Relaxed structures from a DFT study of these cases:
- tetrakis(dimethylamido)hafnium adsorbed on a full inhibitor layer of butanal (bound by butanal → C4H7O* + H*; 3.8 per nm²) on bare C54-TiSi2(001)
- the reaction Hf(NMe2)4 → C8H23HfN4* + H* (by C-H scission; Hf(NMe2)4 = tetrakis(dimethylamido)hafnium) at a full inhibitor layer of butanal (bound by butanal → C4H7O* + H*; 3.8 per nm²) on bare C54-TiSi2(001)
- the reaction [C4H7O]* + Hf(NMe2)4 → NMe2* + [C4H7O]Hf(NMe2)3* (Hf(NMe2)4 = tetrakis(dimethylamido)hafnium) at a full inhibitor layer of butanal (bound by butanal → C4H7O* + H*; 3.8 per nm²) on bare C54-TiSi2(001)
- tetrakis(dimethylamido)hafnium adsorbed on a full inhibitor layer of butanal (bound by butanal → C4H7O* + H*; 3.8 per nm²), less one molecule per cell, on bare C54-TiSi2(001)
- the reaction [C4H7O]* + Hf(NMe2)4 → NMe2* + [C4H7O]Hf(NMe2)3* (Hf(NMe2)4 = tetrakis(dimethylamido)hafnium) at a full inhibitor layer of butanal (bound by butanal → C4H7O* + H*; 3.8 per nm²), less one molecule per cell, on bare C54-TiSi2(001)
- the reaction Hf(NMe2)4 → C8H23HfN4* + H* (by C-H scission; Hf(NMe2)4 = tetrakis(dimethylamido)hafnium) at a full inhibitor layer of butanal (bound by butanal → C4H7O* + H*; 3.8 per nm²), less one molecule per cell, on bare C54-TiSi2(001)
- the reaction Hf(NMe2)4 → Hf(NMe2)3* + NMe2* (Hf(NMe2)4 = tetrakis(dimethylamido)hafnium) at a full inhibitor layer of butanal (bound by butanal → C4H7O* + H*; 3.8 per nm²), less one molecule per cell, on bare C54-TiSi2(001)

They can include metastable forms and reference structures, such as a clean host or a free molecule. Learned potentials proposed many of the starting structures, and made any amorphous part.

A slab (C32H72HfN4O6Si64Ti32), relaxed in r2SCAN+rVV10 with the first 48 atoms held:
211
Lattice="12.5473 0 0 -1.763 12.492 0 0 0 30" pbc="T T F"
Si 4.962 0.254 6
Ti 2.242 0.781 6
Si 12.07 1.307 6
Si 9.447 1.816 6
Ti 6.727 2.342 6
Si 4.008 2.869 6
Si 1.384 3.377 6
Ti 11.212 3.904 6
Si 8.493 4.43 6
Si 5.869 4.939 6
Ti 3.15 5.465 6
Si 0.43 5.992 6
Si 10.354 6.5 6
Ti 7.634 7.027 6
Si 4.915 7.553 6
Si 2.292 8.062 6
Ti -0.428 8.588 6
Si 9.4 9.115 6
Si 6.776 9.623 6
Ti 4.057 10.15 6
Si 1.338 10.676 6
Si -1.286 11.184 6
Ti 8.542 11.711 6
Si 5.822 12.238 6
Ti 0 0 8.127
Si 9.828 0.527 8.127
Si 7.204 1.035 8.127
Ti 4.485 1.562 8.127
Si 1.765 2.088 8.127
Si 11.689 2.596 8.127
Ti 8.97 3.123 8.127
Si 6.25 3.65 8.127
Si 3.627 4.158 8.127
Ti 0.907 4.684 8.127
Si 10.735 5.211 8.127
Si 8.112 5.719 8.127
Ti 5.392 6.246 8.127
Si 2.673 6.773 8.127
Si 0.049 7.281 8.127
Ti 9.877 7.808 8.127
Si 7.158 8.334 8.127
Si 4.534 8.842 8.127
Ti 1.815 9.369 8.127
Si -0.905 9.896 8.127
Si 9.019 10.404 8.127
Ti 6.299 10.931 8.127
Si 3.58 11.457 8.127
Si 0.956 11.965 8.127
Si -0.018 3.687 10.234
Ti 7.167 4.682 10.211
Si 4.45 5.234 10.222
Si 6.31 7.248 10.247
Ti 6.248 0.004 10.338
Si 3.589 0.549 10.298
Si 0.901 1.038 10.269
Ti 10.778 1.575 10.269
Si 8.082 2.134 10.29
Si 5.387 2.6 10.299
Ti 2.698 3.127 10.286
Si 9.861 4.169 10.263
Si 1.85 5.751 10.257
Ti 11.654 6.268 10.339
Si 8.947 6.753 10.288
Ti 3.61 7.778 10.265
Si 0.909 8.351 10.282
Si 10.768 8.816 10.282
Si 5.388 9.915 10.297
Si 2.723 10.365 10.3
Ti 0.006 10.951 10.282
Si 9.878 11.471 10.262
Si 7.169 11.973 10.325
Ti 8.068 9.329 10.355
Si 11.11 0.146 12.296
Ti 0.583 2.484 12.349
Si 10.605 3.09 12.322
Si 2.218 4.515 12.275
Si 6.817 5.977 12.281
Si 3.353 9.117 12.319
Si 0.274 9.581 12.343
Si -0.307 12.407 12.337
Si 5.878 1.416 12.403
Si 7.423 3.356 12.354
Si 11.322 7.741 12.441
Ti 5.875 8.543 12.4
Ti 10.28 10.215 12.43
Si 7.688 10.791 12.414
Ti 2.22 11.672 12.434
Ti 8.558 0.901 12.519
Si 2.992 1.753 12.456
Ti 4.887 4.011 12.453
Si -0.222 4.984 12.451
Ti 9.391 5.413 12.498
Si 3.964 6.489 12.469
Ti 1.405 7.143 12.478
Si 8.424 7.958 12.501
Si 4.752 11.102 12.457
H 5.947 5.266 13.413
H 4.929 7.329 13.525
O 9.636 2.385 13.562
H 1.958 2.518 13.596
H 2.824 6.791 13.622
O 1.239 10.162 13.64
H 3.66 11.498 13.623
C 10.792 12.301 13.62
C 4.457 1.867 13.732
C 8.744 3.58 13.69
H 0.181 6.037 13.665
H 7.351 8.356 13.657
C 2.067 8.9 13.742
C 6.237 11.183 13.722
C 9.943 7.4 13.754
O 10.669 10.975 14.131
O 8.223 0.03 14.159
O 4.667 3.213 14.172
O 9.985 6.041 14.158
H -0.186 1.851 14.37
H 5.823 9.268 14.688
C -0.024 0.822 14.764
H 9.549 9.262 14.806
H 2.209 12.479 14.756
C 4.261 1.026 14.994
C 9.774 8.218 15.029
C 5.974 10.33 14.958
H 7.615 5.708 15.143
H 3.507 8.171 15.131
C 2.674 8.884 15.128
H 10.447 0.521 15.238
H 0.908 3.678 15.242
C 8.552 3.771 15.176
H 3.572 5.136 15.246
H 6.348 0.646 15.323
H 0.948 0.849 15.278
H 6.496 4.364 15.328
H 3.12 9.874 15.313
H 1.352 5.379 15.368
H -0.721 8.631 15.366
H 5.019 10.653 15.392
H 3.397 1.45 15.533
H 8.346 2.778 15.606
H 9.516 4.097 15.592
C 7.475 4.741 15.636
H 8.903 7.809 15.559
H 8.029 10.239 15.582
C 11.403 0.572 15.768
C 5.49 1.009 15.897
C 1.203 4.464 15.945
C 11.006 8.164 15.915
C 7.049 10.416 16.031
C 3.559 4.477 16.111
H 11.285 7.118 16.083
H 1.224 7.629 16.111
H 5.728 2.041 16.179
H 9.802 12.082 16.219
C 1.749 8.572 16.299
H 11.15 2.632 16.393
H 0.981 9.347 16.364
H 7.07 11.441 16.413
N 2.438 4.072 16.627
H 4.496 4.197 16.577
H 0.401 4.609 16.669
C 11.348 1.653 16.836
H 6.798 8.4 16.789
H 3.284 11.613 16.863
H 0.188 12.451 16.886
C 5.296 0.15 17.138
C 7.512 4.939 17.145
H 10.506 9.926 17.059
C 10.786 8.883 17.236
C 6.791 9.43 17.162
H 12.295 1.713 17.388
H 8.481 5.338 17.462
H 6.743 5.644 17.473
H 10.558 1.455 17.565
H 3.27 7.698 17.579
C 2.519 8.496 17.611
H 5.813 9.607 17.62
H 6.203 0.122 17.747
H 7.354 3.993 17.674
H 4.48 0.525 17.763
H 9.98 8.415 17.81
H 3.053 9.429 17.812
H -0.861 8.877 17.856
H 7.549 9.505 17.945
C 0.074 12.277 17.956
H -0.929 11.867 18.129
H 0.803 11.509 18.246
Hf 2.288 2.988 18.511
H 1.857 8.304 18.46
N 2.039 1.006 18.705
H -0.277 5.76 18.815
H 1.481 5.838 18.751
H 3.596 5.581 19.18
N 0.704 3.956 19.311
H 5.313 5.184 19.263
C 0.642 5.407 19.305
N 4.017 3.525 19.405
H 11.164 3.674 19.4
H 6.005 2.838 19.568
C 4.324 4.921 19.66
H 4.767 1.604 19.821
H 12.128 2.287 19.917
C -0.47 3.377 19.933
C 5.012 2.652 19.999
C 1.991 0.781 20.142
H 0.659 5.826 20.321
H 2.796 0.112 20.478
H 1.031 0.351 20.459
H 2.115 1.727 20.699
H 4.324 5.149 20.735
H 11.972 3.703 20.978
H 5.089 2.81 21.085

A slab (C32H72HfN4O6Si64Ti32), relaxed in r2SCAN+rVV10 with the first 48 atoms held:
211
Lattice="12.5473 0 0 -1.763 12.492 0 0 0 30" pbc="T T F"
Si 4.962 0.254 6
Ti 2.242 0.781 6
Si 12.07 1.307 6
Si 9.447 1.816 6
Ti 6.727 2.342 6
Si 4.008 2.869 6
Si 1.384 3.377 6
Ti 11.212 3.904 6
Si 8.493 4.43 6
Si 5.869 4.939 6
Ti 3.15 5.465 6
Si 0.43 5.992 6
Si 10.354 6.5 6
Ti 7.634 7.027 6
Si 4.915 7.553 6
Si 2.292 8.062 6
Ti -0.428 8.588 6
Si 9.4 9.115 6
Si 6.776 9.623 6
Ti 4.057 10.15 6
Si 1.338 10.676 6
Si -1.286 11.184 6
Ti 8.542 11.711 6
Si 5.822 12.238 6
Ti 0 0 8.127
Si 9.828 0.527 8.127
Si 7.204 1.035 8.127
Ti 4.485 1.562 8.127
Si 1.765 2.088 8.127
Si 11.689 2.596 8.127
Ti 8.97 3.123 8.127
Si 6.25 3.65 8.127
Si 3.627 4.158 8.127
Ti 0.907 4.684 8.127
Si 10.735 5.211 8.127
Si 8.112 5.719 8.127
Ti 5.392 6.246 8.127
Si 2.673 6.773 8.127
Si 0.049 7.281 8.127
Ti 9.877 7.808 8.127
Si 7.158 8.334 8.127
Si 4.534 8.842 8.127
Ti 1.815 9.369 8.127
Si -0.905 9.896 8.127
Si 9.019 10.404 8.127
Ti 6.299 10.931 8.127
Si 3.58 11.457 8.127
Si 0.956 11.965 8.127
Si -0.02 3.684 10.24
Ti 7.17 4.681 10.214
Si 4.455 5.233 10.225
Si 1.84 5.765 10.235
Si 6.315 7.246 10.248
Ti 6.249 0.002 10.332
Si 3.589 0.547 10.298
Si 0.899 1.046 10.281
Ti 10.779 1.574 10.273
Si 8.084 2.133 10.291
Si 5.389 2.6 10.3
Ti 2.7 3.124 10.281
Si 9.867 4.164 10.267
Ti 11.653 6.268 10.342
Si 8.946 6.751 10.289
Ti 3.613 7.775 10.264
Si 0.908 8.351 10.282
Si 10.773 8.81 10.283
Ti 8.07 9.328 10.35
Si 5.39 9.911 10.293
Si 2.723 10.362 10.302
Ti 0.005 10.953 10.285
Si 9.875 11.473 10.26
Si 7.171 11.972 10.326
Si 2.237 4.544 12.227
Si 11.116 0.142 12.3
Si 10.603 3.084 12.327
Si 6.815 5.977 12.287
Si 3.36 9.112 12.318
Si 0.274 9.576 12.341
Si -0.306 12.413 12.345
Si 5.89 1.406 12.394
Ti 0.593 2.499 12.374
Si 7.421 3.355 12.355
Si -0.219 4.983 12.442
Ti 5.882 8.545 12.401
Ti 10.28 10.208 12.42
Si 7.693 10.783 12.411
Si 4.756 11.101 12.443
Ti 2.22 11.674 12.435
Ti 8.563 0.898 12.523
Si 2.993 1.745 12.452
Ti 4.891 4.009 12.474
Ti 9.389 5.41 12.501
Si 3.977 6.491 12.478
Ti 1.418 7.136 12.478
Si 11.328 7.734 12.459
Si 8.44 7.963 12.499
H 5.973 5.251 13.433
H 4.943 7.332 13.528
O 9.628 2.386 13.57
H 1.968 2.479 13.638
H 2.838 6.788 13.63
H 7.361 8.359 13.647
O 1.243 10.157 13.631
H 3.665 11.478 13.609
C 10.801 12.296 13.63
C 4.468 1.838 13.716
C 8.733 3.581 13.696
H 0.215 6.033 13.662
C 2.074 8.898 13.736
C 6.237 11.166 13.712
C 9.954 7.381 13.775
O 10.715 10.953 14.11
O 8.224 0.01 14.156
O 4.677 3.184 14.164
O 9.994 6.022 14.166
H 12.284 1.811 14.461
H 1.723 4.895 14.669
H 5.791 9.243 14.652
H 2.217 12.434 14.712
C -0.074 0.773 14.814
H 9.689 9.258 14.83
C 5.948 10.302 14.936
C 4.259 0.98 14.965
C 9.743 8.19 15.049
H 7.579 5.698 15.085
C 2.655 8.883 15.132
H 10.409 0.319 15.202
C 8.544 3.769 15.183
H 3.513 8.202 15.152
H 6.344 0.614 15.323
H 0.889 0.811 15.346
H 3.053 9.889 15.337
H 2.942 3.68 15.393
H 11.762 4.047 15.373
C 1.938 4.097 15.378
H 4.987 10.626 15.354
H 3.382 1.379 15.504
H 8.774 7.902 15.477
H 8.306 2.782 15.61
H 9.525 4.05 15.591
H 6.51 4.383 15.554
H -0.744 8.014 15.555
H 7.983 10.146 15.611
C 7.522 4.784 15.682
C 11.344 0.382 15.767
C 5.472 0.965 15.885
H -0.099 5.543 15.987
C 6.998 10.358 16.034
H 1.328 7.503 16.1
C 10.843 7.945 16.071
H 9.789 11.865 16.129
H 5.688 1.997 16.176
C -0.224 4.481 16.208
H 0.837 9.186 16.229
N 1.08 3.826 16.328
C 1.704 8.52 16.264
H 10.76 6.923 16.449
H 7.04 11.382 16.414
H 10.825 2.312 16.607
H 6.666 8.352 16.788
H 10.905 9.962 16.832
H 3.323 11.545 16.823
C 11.159 1.329 16.938
H -0.425 12.181 16.977
C 5.257 0.094 17.113
H 11.754 4.358 17.127
C 7.787 5.135 17.142
H 4.495 5.31 17.109
H 8.744 5.657 17.237
C 10.787 8.945 17.215
C 6.672 9.383 17.156
H 12.089 1.449 17.51
H 10.411 0.945 17.637
H 2.825 5.618 17.586
H 7.01 5.782 17.555
C 2.38 8.621 17.626
H 5.682 9.588 17.576
H 4.381 0.423 17.68
H 3.285 8.008 17.662
H 9.827 8.893 17.737
H 6.125 0.114 17.777
H 7.839 4.236 17.765
H 2.68 9.65 17.841
C 3.773 5.196 17.931
H -0.97 8.766 17.949
H 5.662 3.33 18.014
H 7.399 9.442 17.969
C -0.11 12.122 18.019
Hf 1.827 2.907 18.141
H 0.76 11.453 18.064
N 3.629 3.8 18.309
H 1.718 8.294 18.433
N 1.968 0.94 18.543
H -0.92 11.647 18.592
C 4.887 3.262 18.787
H 4.121 5.809 18.775
H 4.785 2.212 19.063
H 1.177 5.685 19.101
N 0.526 3.714 19.46
H -0.538 5.538 19.502
H 5.251 3.817 19.664
C 0.462 5.138 19.722
C 2.474 0.87 19.906
H 3.427 0.325 19.963
H 12.197 1.905 20.071
H 11.095 3.288 20.06
H 2.658 1.879 20.315
C -0.42 2.976 20.273
H 1.758 0.383 20.582
H 0.689 5.371 20.772
H -0.244 3.135 21.346

A slab (C24H48O6Si64Ti32), relaxed in r2SCAN+rVV10 with the first 48 atoms held:
174
Lattice="12.5473 0 0 -1.763 12.492 0 0 0 25" pbc="T T F"
Si 4.962 0.254 6
Ti 2.242 0.781 6
Si 12.07 1.307 6
Si 9.447 1.816 6
Ti 6.727 2.342 6
Si 4.008 2.869 6
Si 1.384 3.377 6
Ti 11.212 3.904 6
Si 8.493 4.43 6
Si 5.869 4.939 6
Ti 3.15 5.465 6
Si 0.43 5.992 6
Si 10.354 6.5 6
Ti 7.634 7.027 6
Si 4.915 7.553 6
Si 2.292 8.062 6
Ti -0.428 8.588 6
Si 9.4 9.115 6
Si 6.776 9.623 6
Ti 4.057 10.15 6
Si 1.338 10.676 6
Si -1.286 11.184 6
Ti 8.542 11.711 6
Si 5.822 12.238 6
Ti 0 0 8.127
Si 9.828 0.527 8.127
Si 7.204 1.035 8.127
Ti 4.485 1.562 8.127
Si 1.765 2.088 8.127
Si 11.689 2.596 8.127
Ti 8.97 3.123 8.127
Si 6.25 3.65 8.127
Si 3.627 4.158 8.127
Ti 0.907 4.684 8.127
Si 10.735 5.211 8.127
Si 8.112 5.719 8.127
Ti 5.392 6.246 8.127
Si 2.673 6.773 8.127
Si 0.049 7.281 8.127
Ti 9.877 7.808 8.127
Si 7.158 8.334 8.127
Si 4.534 8.842 8.127
Ti 1.815 9.369 8.127
Si -0.905 9.896 8.127
Si 9.019 10.404 8.127
Ti 6.299 10.931 8.127
Si 3.58 11.457 8.127
Si 0.956 11.965 8.127
Ti 2.702 3.138 10.23
Si -0.02 3.683 10.228
Ti 7.167 4.684 10.208
Si 4.454 5.222 10.225
Ti 6.244 -0.001 10.331
Si 3.587 0.572 10.318
Si 0.907 1.044 10.259
Ti 10.784 1.587 10.274
Si 8.078 2.133 10.288
Si 5.392 2.605 10.295
Si 9.859 4.172 10.265
Si 1.877 5.699 10.318
Ti 11.657 6.262 10.343
Si 8.943 6.756 10.283
Si 6.299 7.245 10.256
Ti 3.599 7.762 10.264
Si 0.908 8.345 10.281
Si 10.768 8.818 10.282
Si 5.389 9.912 10.297
Si 2.716 10.362 10.306
Ti 0.008 10.954 10.283
Si 9.876 11.482 10.274
Si 7.17 11.973 10.333
Ti 8.066 9.337 10.356
Si 11.128 0.184 12.316
Ti 0.505 2.425 12.321
Si 10.585 3.117 12.338
Si 7.417 3.357 12.343
Si 6.804 5.973 12.286
Si 3.345 9.103 12.314
Si 0.276 9.578 12.344
Si -0.268 12.449 12.343
Si 5.878 1.394 12.389
Si 2.992 1.846 12.406
Si 2.211 4.35 12.379
Si 11.316 7.745 12.434
Ti 5.864 8.544 12.405
Ti 10.283 10.213 12.442
Si 7.699 10.8 12.423
Ti 8.553 0.906 12.524
Ti 4.877 3.982 12.5
Si -0.206 4.962 12.455
Ti 9.377 5.427 12.5
Si 3.929 6.455 12.462
Ti 1.389 7.139 12.478
Si 8.403 7.952 12.49
Si 4.745 11.085 12.451
Ti 2.23 11.671 12.459
H 5.953 5.272 13.425
H 4.908 7.298 13.49
O 9.61 2.39 13.556
H 2.81 6.755 13.604
H 7.34 8.346 13.647
O 1.239 10.157 13.639
H 3.663 11.474 13.63
C -1.723 12.371 13.625
C 4.469 1.885 13.706
C 8.733 3.591 13.69
H 0.201 5.982 13.67
C 9.929 7.413 13.735
C 2.061 8.888 13.732
C 6.228 11.164 13.714
O 8.186 0.019 14.137
O 9.986 6.059 14.147
O 10.68 11.035 14.101
O 4.797 3.182 14.193
H 0.134 1.92 14.444
H 3.788 0.004 14.619
H 5.857 9.245 14.695
H 9.5 9.295 14.738
C 0.114 0.858 14.794
C 4.136 1.014 14.916
C 9.746 8.259 14.99
C 5.973 10.316 14.956
H 7.63 5.734 15.149
H 3.509 8.141 15.099
C 2.667 8.841 15.117
H 10.552 0.807 15.22
C 8.545 3.781 15.177
H 1.064 0.72 15.327
H -0.748 8.685 15.327
H 3.098 9.831 15.33
H 6.154 0.446 15.388
H 3.27 1.468 15.416
H 6.5 4.409 15.417
H 5.002 10.612 15.374
H 8.876 7.857 15.527
H 8.312 2.79 15.596
H 9.523 4.066 15.588
H 8.021 10.278 15.614
C 7.5 4.777 15.663
C 11.495 0.745 15.77
C 5.288 0.874 15.902
C 10.97 8.247 15.888
H 1.245 7.524 16.05
C 7.03 10.449 16.043
H 11.244 7.211 16.11
H 5.584 1.878 16.219
H 9.768 12.241 16.218
C 1.748 8.47 16.275
H 11.505 2.818 16.401
H 0.969 9.229 16.371
H 7.027 11.484 16.394
C 11.547 1.82 16.846
H 2.802 11.525 16.796
H 6.813 8.45 16.86
H 10.505 10.075 16.945
C 4.903 0.026 17.106
C 7.62 4.994 17.166
C 10.736 9.031 17.17
C 6.769 9.49 17.195
H -0.079 1.754 17.431
H 8.596 5.417 17.42
H 10.705 1.731 17.534
H 6.85 5.674 17.534
H 3.291 7.581 17.514
C 2.525 8.358 17.58
H 5.775 9.654 17.622
H 4.089 0.486 17.671
H 7.517 4.05 17.71
H 9.898 8.615 17.736
H -0.933 9.012 17.818
H 3.029 9.298 17.821
H 3.985 12.386 17.785
H 7.501 9.615 17.994
H 1.87 8.109 18.417

A slab (C32H72HfN4O6Si64Ti32), relaxed in r2SCAN+rVV10 with the first 48 atoms held:
211
Lattice="12.5473 0 0 -1.763 12.492 0 0 0 30" pbc="T T F"
Si 4.962 0.254 6
Ti 2.242 0.781 6
Si 12.07 1.307 6
Si 9.447 1.816 6
Ti 6.727 2.342 6
Si 4.008 2.869 6
Si 1.384 3.377 6
Ti 11.212 3.904 6
Si 8.493 4.43 6
Si 5.869 4.939 6
Ti 3.15 5.465 6
Si 0.43 5.992 6
Si 10.354 6.5 6
Ti 7.634 7.027 6
Si 4.915 7.553 6
Si 2.292 8.062 6
Ti -0.428 8.588 6
Si 9.4 9.115 6
Si 6.776 9.623 6
Ti 4.057 10.15 6
Si 1.338 10.676 6
Si -1.286 11.184 6
Ti 8.542 11.711 6
Si 5.822 12.238 6
Ti 0 0 8.127
Si 9.828 0.527 8.127
Si 7.204 1.035 8.127
Ti 4.485 1.562 8.127
Si 1.765 2.088 8.127
Si 11.689 2.596 8.127
Ti 8.97 3.123 8.127
Si 6.25 3.65 8.127
Si 3.627 4.158 8.127
Ti 0.907 4.684 8.127
Si 10.735 5.211 8.127
Si 8.112 5.719 8.127
Ti 5.392 6.246 8.127
Si 2.673 6.773 8.127
Si 0.049 7.281 8.127
Ti 9.877 7.808 8.127
Si 7.158 8.334 8.127
Si 4.534 8.842 8.127
Ti 1.815 9.369 8.127
Si -0.905 9.896 8.127
Si 9.019 10.404 8.127
Ti 6.299 10.931 8.127
Si 3.58 11.457 8.127
Si 0.956 11.965 8.127
Si -0.012 3.695 10.218
Ti 7.168 4.665 10.229
Si 9.878 11.454 10.249
Ti 6.258 0.007 10.333
Si 3.594 0.554 10.274
Si 0.891 1.031 10.264
Ti 10.79 1.562 10.271
Si 8.083 2.131 10.309
Si 5.386 2.602 10.326
Si 9.853 4.167 10.255
Si 4.449 5.21 10.261
Si 1.865 5.727 10.3
Ti 11.655 6.281 10.331
Si 8.95 6.745 10.278
Si 6.311 7.229 10.26
Ti 3.604 7.772 10.25
Si 0.892 8.363 10.251
Si 10.78 8.81 10.274
Ti 8.074 9.319 10.334
Si 5.398 9.894 10.273
Si 2.729 10.35 10.288
Ti 0.008 10.974 10.271
Si 7.171 11.965 10.331
Ti 2.668 3.192 10.372
Si 11.146 0.097 12.309
Ti 0.561 2.455 12.291
Si 10.629 3.1 12.3
Si -0.136 4.924 12.286
Si 6.83 5.951 12.306
Si 3.357 9.093 12.302
Si 0.257 9.614 12.28
Si 5.912 1.402 12.428
Si 3.103 1.734 12.362
Si 7.456 3.36 12.425
Si 3.94 6.446 12.429
Ti 5.887 8.56 12.391
Ti 10.274 10.175 12.4
Si 7.696 10.76 12.399
Si 4.751 11.055 12.4
Ti 2.217 11.656 12.398
Si -0.295 12.459 12.385
Ti 8.584 0.886 12.534
Ti 4.948 3.967 12.497
Ti 9.438 5.431 12.47
Ti 1.411 7.182 12.456
Si 11.433 7.704 12.531
Si 8.42 7.933 12.451
Si 2.225 4.595 12.815
H 4.952 7.305 13.413
O 9.688 2.333 13.531
H 6.016 5.217 13.492
H 3.633 11.386 13.53
H 2.856 6.924 13.569
H 7.36 8.327 13.601
O 1.22 10.195 13.578
C 8.865 3.569 13.687
H -0.051 7.121 13.663
C 9.915 7.471 13.71
C 2.062 8.959 13.7
C 6.206 11.076 13.695
C -1.709 12.159 13.671
C 4.483 1.734 13.762
O 10.08 6.1 14.093
O 10.83 10.802 14.08
O 6.398 12.425 14.11
O 4.728 3.019 14.42
H 1.627 2.323 14.462
H 0.225 3.475 14.51
H 1.773 12.348 14.462
H 12.178 1.562 14.611
H 5.974 9.114 14.648
N 2.155 4.345 14.732
H 9.337 9.272 14.777
C 12.363 0.527 14.911
C 4.101 0.725 14.852
C 1.228 3.239 14.923
C 5.946 10.189 14.918
H 7.944 5.753 15.033
H 4.574 6.345 15.045
C 9.644 8.248 15
H 10.273 0.102 15.104
H 0.585 5.755 15.071
C 2.566 8.946 15.118
C 8.933 3.853 15.168
H 3.34 8.185 15.192
H 4.081 12.041 15.158
H 3.067 9.905 15.312
H 4.927 10.355 15.278
H 9.983 4.103 15.377
H 2.224 6.347 15.404
H -0.933 8.878 15.432
H 0.722 0.505 15.534
H 3.32 1.208 15.47
C 1.573 5.481 15.466
H 8.79 7.764 15.491
C 11.163 0.088 15.737
C 5.231 0.232 15.738
H 8.759 2.902 15.687
H 7.93 10.272 15.723
C 8.062 4.949 15.76
H 6.117 6.633 15.842
C 10.845 8.284 15.924
H 5.88 1.065 15.966
H 1.067 3.018 15.979
H 7.055 4.573 15.966
C 5.034 6.547 16.014
H 11.241 7.27 16.039
H 0.87 7.919 15.957
H 9.551 11.547 16.048
C 6.909 10.427 16.072
C 1.532 8.742 16.223
H 0.895 9.629 16.289
H 6.835 11.482 16.347
H 7.021 2.532 16.358
Hf 4.123 3.662 16.378
H 4.686 7.525 16.365
H 1.451 5.211 16.517
H 10.894 2.028 16.683
H 9.695 5.877 16.807
H 2.218 11.307 16.809
N 4.696 5.508 16.949
C 10.933 0.969 16.956
C 8.692 5.509 17.028
C 2.982 12.061 17.014
H 6.811 8.495 17.059
H 2.308 1.271 17.225
H 10.164 9.909 17.188
C 10.528 8.883 17.286
C 6.635 9.549 17.283
H 9.985 0.722 17.442
C 6.79 2.414 17.416
H 8.115 6.338 17.442
H 2.71 7.493 17.544
H 3.807 11.565 17.533
C 2.189 8.455 17.568
H 5.599 9.646 17.621
H 4.319 0.304 17.696
H 11.724 0.84 17.697
H 7.06 1.382 17.697
N 5.396 2.692 17.689
N 2.589 3.313 17.7
H 8.781 4.744 17.804
H 9.759 8.306 17.805
H 2.922 9.222 17.829
H 0.903 2.064 17.942
H -1.132 8.908 17.922
C 2.001 2.017 17.961
H 7.455 3.082 17.982
H 7.286 9.822 18.117
C 5.167 5.818 18.287
H 6.262 5.847 18.338
H 1.452 8.412 18.373
H 2.513 5.256 18.511
H 0.988 4.357 18.611
H 4.795 6.804 18.602
C 2.085 4.267 18.67
H 2.284 1.628 18.952
H 4.818 5.08 19.008
C 5.171 2.446 19.1
H 5.396 1.4 19.365
H 4.144 2.66 19.384
H 5.833 3.07 19.722
H 2.317 3.955 19.702
